Relaxed structures from a DFT study of these cases:
- the Ti-P pair (Ti on Al's site and P on Al's site) in Al (Fm-3m); 108-site supercell
- Ti on Al's site in Al (Fm-3m); 108-site supercell
- P on Al's site in Al (Fm-3m); 108-site supercell

They can include metastable forms, forms that only their symmetry keeps from distorting, and reference structures, such as a clean host or a free molecule. Many lattices were held, and may come from another functional. Learned potentials proposed many of the starting structures, and made any amorphous part.

A supercell with Ti in place of Al and P in place of Al (106 Al, 1 P and 1 Ti atoms), relaxed in r2SCAN:
108
Lattice="0 0 11.9621 11.9621 0 0 0 11.9621 0" pbc="T T T"
Al 3.966 0.003 0
Ti 8.003 0.028 0
Al 11.953 0.005 0
P 9.82 1.846 0
Al 1.973 1.989 0
Al 5.988 1.982 0
Al 0.038 4.025 0
Al 3.986 3.989 0
Al 7.979 3.978 0
Al 1.996 5.983 0
Al 5.987 5.968 0
Al 9.963 5.961 0
Al 0.001 7.974 0
Al 3.991 7.978 0
Al 7.978 7.953 0
Al 1.981 9.974 0
Al 6.002 9.989 0
Al 9.957 9.976 0
Al 1.986 0.003 1.989
Al 5.997 0.004 1.972
Al 3.984 1.987 1.983
Al 7.968 1.991 1.991
Al 11.935 1.996 1.962
Al 2.005 3.994 2.004
Al 5.986 3.985 1.986
Al 9.971 3.96 1.962
Al 0.006 5.992 2.004
Al 3.985 5.984 1.996
Al 7.978 5.973 1.989
Al 1.996 7.973 1.996
Al 5.992 7.977 1.987
Al 9.962 7.972 1.983
Al 3.99 9.98 1.987
Al 7.979 9.984 1.972
Al 11.96 9.973 1.986
Al 9.966 11.955 1.991
Al 0.001 0.005 3.988
Al 3.983 0 3.989
Al 7.975 0.001 3.996
Al 1.981 1.998 3.982
Al 5.984 1.988 3.985
Al 9.959 1.984 3.972
Al 0 3.988 3.982
Al 3.984 3.992 3.995
Al 7.979 3.988 3.988
Al 2.001 5.989 3.997
Al 5.973 5.987 3.994
Al 9.973 5.969 3.982
Al 0.005 7.971 3.995
Al 3.987 7.974 3.99
Al 7.975 7.97 3.989
Al 1.999 9.96 3.994
Al 5.99 9.978 3.979
Al 9.963 9.971 3.985
Al 1.994 0.001 5.981
Al 9.965 -0.001 5.981
Al 0 1.997 5.981
Al 3.978 1.997 5.981
Al 7.974 1.99 5.981
Al 1.994 3.991 5.981
Al 5.978 3.993 5.981
Al 9.972 3.987 5.981
Al 0.003 5.981 5.981
Al 3.987 5.989 5.981
Al 7.975 5.981 5.981
Al 2.001 7.974 5.981
Al 5.972 7.972 5.981
Al 9.972 7.966 5.981
Al 0.005 9.965 5.981
Al 3.984 9.96 5.981
Al 7.973 9.968 5.981
Al 5.981 11.961 5.981
Al 0.001 0.005 7.974
Al 3.983 0 7.973
Al 7.975 0.001 7.966
Al 1.981 1.998 7.98
Al 5.984 1.988 7.977
Al 9.959 1.984 7.99
Al 0 3.988 7.98
Al 3.984 3.992 7.967
Al 7.979 3.988 7.974
Al 2.001 5.989 7.966
Al 5.973 5.987 7.968
Al 9.973 5.969 7.98
Al 0.005 7.971 7.967
Al 3.987 7.974 7.972
Al 7.975 7.97 7.973
Al 1.999 9.96 7.968
Al 5.99 9.978 7.983
Al 9.963 9.971 7.977
Al 1.986 0.003 9.973
Al 5.997 0.004 9.99
Al 3.984 1.987 9.98
Al 7.968 1.991 9.971
Al 11.935 1.996 10
Al 2.005 3.994 9.958
Al 5.986 3.985 9.976
Al 9.971 3.96 10
Al 0.006 5.992 9.958
Al 3.985 5.984 9.966
Al 7.978 5.973 9.973
Al 1.996 7.973 9.966
Al 5.992 7.977 9.975
Al 9.962 7.972 9.98
Al 3.99 9.98 9.975
Al 7.979 9.984 9.99
Al 11.96 9.973 9.976
Al 9.966 11.955 9.971

A supercell with Ti in place of Al and P in place of Al (106 Al, 1 P and 1 Ti atoms), relaxed in r2SCAN:
108
Lattice="0 0 11.9621 11.9621 0 0 0 11.9621 0" pbc="T T T"
Al 1.994 1.987 0
Al 5.995 1.983 0
Al 9.955 1.983 0
Al 0.002 3.993 0
Al 3.986 3.993 0
Al 7.975 3.995 0
Al 1.994 5.984 0
Al 5.983 5.985 0
Al 9.966 5.985 0
P 7.975 7.769 0
Al 3.999 7.974 0
Al 11.95 7.974 0
Al 1.994 9.971 0
Al 6.015 9.965 0
Al 9.934 9.965 0
Al 0.005 11.953 0
Al 3.983 11.953 0
Ti 7.975 11.954 0
Al 1.994 0.004 1.991
Al 5.996 0.002 1.979
Al 9.954 0.002 1.979
Al -0.001 1.982 1.988
Al 3.988 1.982 1.988
Al 7.975 1.983 1.98
Al 1.994 3.991 1.999
Al 5.994 3.991 1.981
Al 9.956 3.991 1.981
Al 0.001 5.985 1.992
Al 3.986 5.985 1.992
Al 7.975 5.985 1.991
Al 1.994 7.974 1.993
Al 5.99 7.977 1.985
Al 9.96 7.977 1.985
Al 3.989 9.976 1.986
Al 7.975 9.965 1.959
Al 11.961 9.976 1.986
Al 0.005 0.004 3.993
Al 3.982 0.004 3.993
Al 1.994 1.995 3.996
Al 5.987 1.982 3.986
Al 9.962 1.982 3.986
Al 0.003 3.983 3.99
Al 3.985 3.983 3.99
Al 7.975 3.993 3.989
Al 1.994 5.981 3.987
Al 5.983 5.985 3.989
Al 9.967 5.985 3.989
Al 3.991 7.972 3.984
Al 7.975 7.974 3.976
Al 11.959 7.972 3.984
Al 1.994 9.968 3.989
Al 5.989 9.976 3.986
Al 9.96 9.976 3.986
Al 7.975 11.953 3.992
Al 1.994 0.003 5.981
Al 5.984 0.004 5.981
Al 9.966 0.004 5.981
Al 0.009 1.995 5.981
Al 3.979 1.995 5.981
Al 7.975 1.987 5.981
Al 1.994 3.985 5.981
Al 5.976 3.991 5.981
Al 9.974 3.991 5.981
Al -0.001 5.981 5.981
Al 3.988 5.981 5.981
Al 7.975 5.984 5.981
Al 1.994 7.974 5.981
Al 5.982 7.974 5.981
Al 9.968 7.974 5.981
Al 0.002 9.968 5.981
Al 3.985 9.968 5.981
Al 7.975 9.971 5.981
Al 0.005 0.004 7.969
Al 3.982 0.004 7.969
Al 1.994 1.995 7.966
Al 5.987 1.982 7.976
Al 9.962 1.982 7.976
Al 0.003 3.983 7.972
Al 3.985 3.983 7.972
Al 7.975 3.993 7.973
Al 1.994 5.981 7.975
Al 5.983 5.985 7.973
Al 9.967 5.985 7.973
Al 3.991 7.972 7.978
Al 7.975 7.974 7.986
Al 11.959 7.972 7.978
Al 1.994 9.968 7.973
Al 5.989 9.976 7.976
Al 9.96 9.976 7.976
Al 7.975 11.953 7.97
Al 1.994 0.004 9.971
Al 5.996 0.002 9.983
Al 9.954 0.002 9.983
Al -0.001 1.982 9.975
Al 3.988 1.982 9.975
Al 7.975 1.983 9.982
Al 1.994 3.991 9.963
Al 5.994 3.991 9.981
Al 9.956 3.991 9.981
Al 0.001 5.985 9.97
Al 3.986 5.985 9.97
Al 7.975 5.985 9.971
Al 1.994 7.974 9.969
Al 5.99 7.977 9.977
Al 9.96 7.977 9.977
Al 3.989 9.976 9.976
Al 7.975 9.965 10.003
Al 11.961 9.976 9.976

A supercell with Ti in place of Al and P in place of Al (106 Al, 1 P and 1 Ti atoms), relaxed in r2SCAN:
108
Lattice="0 0 11.9621 11.9621 0 0 0 11.9621 0" pbc="T T T"
Al 1.98 1.995 0.001
Al 9.955 1.992 0.007
Al 3.986 3.987 0
Al 0 7.969 0.001
Al 3.988 7.971 0
Al 7.973 7.962 0.001
Al 5.997 9.985 0.001
Al 0.006 11.935 0.027
Al 1.99 0.004 1.992
Al 5.997 -0.001 1.977
Al 9.96 0.006 1.979
Al 3.985 1.983 1.984
Al 7.975 1.985 1.983
Al 11.96 1.984 1.994
Al 1.988 3.985 1.994
Al 5.988 3.99 1.986
Al 9.964 3.983 1.987
Al 0.002 5.972 1.99
Al 3.989 5.985 2.001
Al 7.971 5.986 1.994
Al 1.997 7.969 1.995
Al 5.992 7.981 1.988
Al 9.957 7.974 1.984
Al 3.995 9.977 1.985
Al 7.979 9.989 1.973
Al 11.957 9.969 1.994
Al 0 -0.001 3.993
Al 3.988 0 3.991
Al 1.992 1.993 3.991
Al 5.991 1.986 3.984
Al 9.963 1.986 3.987
Al -0.001 3.985 3.991
Al 3.989 3.988 3.991
Al 7.977 3.991 3.992
Al 1.993 5.984 3.989
Al 5.98 5.988 3.99
Al 9.971 5.983 3.99
Al 0.002 7.969 3.993
Al 3.996 7.974 3.989
Al 7.97 7.975 3.987
Al 1.997 9.967 3.993
Al 5.992 9.974 3.981
Al 9.957 9.979 3.989
Al 7.973 11.961 4
Al 1.992 0.003 5.981
Al 5.984 0.002 5.976
Al 9.967 0.002 5.98
Al 0.002 1.996 6
Al 3.979 1.995 5.989
Al 7.981 1.991 5.987
Al 1.995 3.989 5.975
Al 5.981 3.992 5.975
Al 9.971 3.989 5.98
Al 0 5.97 5.992
Al 3.996 5.988 5.974
Al 7.97 5.989 5.973
Al 1.993 7.973 5.979
Al 5.98 7.972 5.974
Al 9.971 7.972 5.979
Al 0.002 9.972 5.99
Al 3.989 9.961 5.977
Al 7.971 9.969 5.976
Al 0.003 0.013 7.985
Al 3.986 0 7.975
Al 7.975 0.003 7.962
Al 1.991 2.006 7.971
Al 5.988 1.987 7.974
Al 9.969 1.994 7.981
Al 0.005 3.971 7.991
Al 3.995 3.992 7.97
Al 7.969 3.992 7.97
Al 1.995 5.987 7.973
Al 5.981 5.988 7.97
Al 9.971 5.982 7.973
Al -0.001 7.971 7.977
Al 3.989 7.971 7.974
Al 7.977 7.97 7.971
Al 1.988 9.968 7.977
Al 5.988 9.977 7.972
Al 9.964 9.975 7.979
Al 5.991 0.004 9.976
Al 3.969 1.985 9.977
Al 7.984 1.988 9.974
Al 1.991 3.991 9.957
Al 5.988 3.988 9.975
Al 9.969 3.981 9.968
Al 0.002 5.962 9.966
Al 3.979 5.973 9.967
Al 7.981 5.975 9.971
Al 1.992 7.971 9.969
Al 5.991 7.978 9.976
Al 9.963 7.975 9.976
Al 3.985 9.978 9.98
Al 7.975 9.979 9.978
Al 11.96 9.968 9.978
Al 1.98 11.961 9.967
Al 9.955 11.955 9.97
P 11.911 1.798 10.164
Ti 7.988 0.017 11.945
Al 0.003 3.977 11.949
Al 3.969 0.004 11.958
Al 5.991 1.986 11.958
Al 7.975 4.001 11.959
Al 1.992 5.981 11.959
Al 5.984 5.986 11.961
Al 9.967 5.982 11.96
Al 1.99 9.97 11.958
Al 9.96 9.983 11.956
